Crystal record: Sn4C3O (R-3m)

Sn4C3O was built from Ti4C3O (R-3m; itself a constructed crystal) by replacing Ti by Hf, then replacing Hf by Sn.

Method
Our DFT code relaxed the cell in r2SCAN, with our DFT code's soft PAW datasets, plane waves to 500 eV, Gaussian smearing of 0.1 eV. A copy was also relaxed with the hybrid HSE06 (our DFT code) and PBEsol (our DFT code).

Computing times, on virtual CPUs of a shared AMD EPYC server
Method | k-points | One run
r2SCAN (our DFT code) | 13×13×13 | 2.8 min on 1 CPU
r2SCAN (VASP) | 13×13×13 | not given
PBEsol (our DFT code) | 13×13×13 | 91 s on 1 CPU
TM (VASP) | 13×13×13 | not given
r2SCAN (our DFT code, second run) | 13×13×13 | 1.8 min on 1 CPU
HSE06 (our DFT code) | 11×11×11 | 75 s on 16 CPUs
One run is the wall time to compute the 8-atom cell from scratch, at fixed geometry with those k-points, plus any analysis of its bands, orbitals and charges, which differs between methods.

A machine-learned potential finds that this structure, once disturbed, distorts and gains at least 47 meV per atom. The formation energy's elemental references include diamond-cubic C. HSE06 tends to make a metal's bands too wide and its moments too large, so a GGA is often nearer to measurement. The density of states is a broadened average over interpolated bands, and can be 20% or more from the value at the Fermi level itself.

Structure
The crystal is trigonal (R-3m). Its primitive cell in fractional coordinates:
a, b, c = 3.42, 3.42, 11.286 Å; α, β, γ = 98.71°, 98.71°, 60°
C 0 0 0
C 0.2476 0.2476 0.7428
C 0.7524 0.7524 0.2572
O 0.5 0.5 0.5
Sn 0.1209 0.1209 0.3628
Sn 0.8791 0.8791 0.6372
Sn 0.3736 0.3736 0.1209
Sn 0.6264 0.6264 0.8791

Properties
Formation energy (eV/atom): r2SCAN gives 0.710, HSE06 gives 0.843, PBEsol gives 0.650
Volume per atom (Å³): r2SCAN gives 14.07, HSE06 gives 13.89, PBEsol gives 13.91
Density of states at E_F (states/eV per atom): r2SCAN gives 0.22, HSE06 gives 0.18, PBEsol gives 0.23

It has no band gap in r2SCAN, and the states at the Fermi level are mainly Sn s, Sn p and C p. It has none in HSE06 either.

Stability
At 0 K, the machine-learned potential MACE-MPA-0 finds it unstable, with imaginary vibration at the zone centre (down to 138i cm⁻¹). In r2SCAN it is unstable against its elements.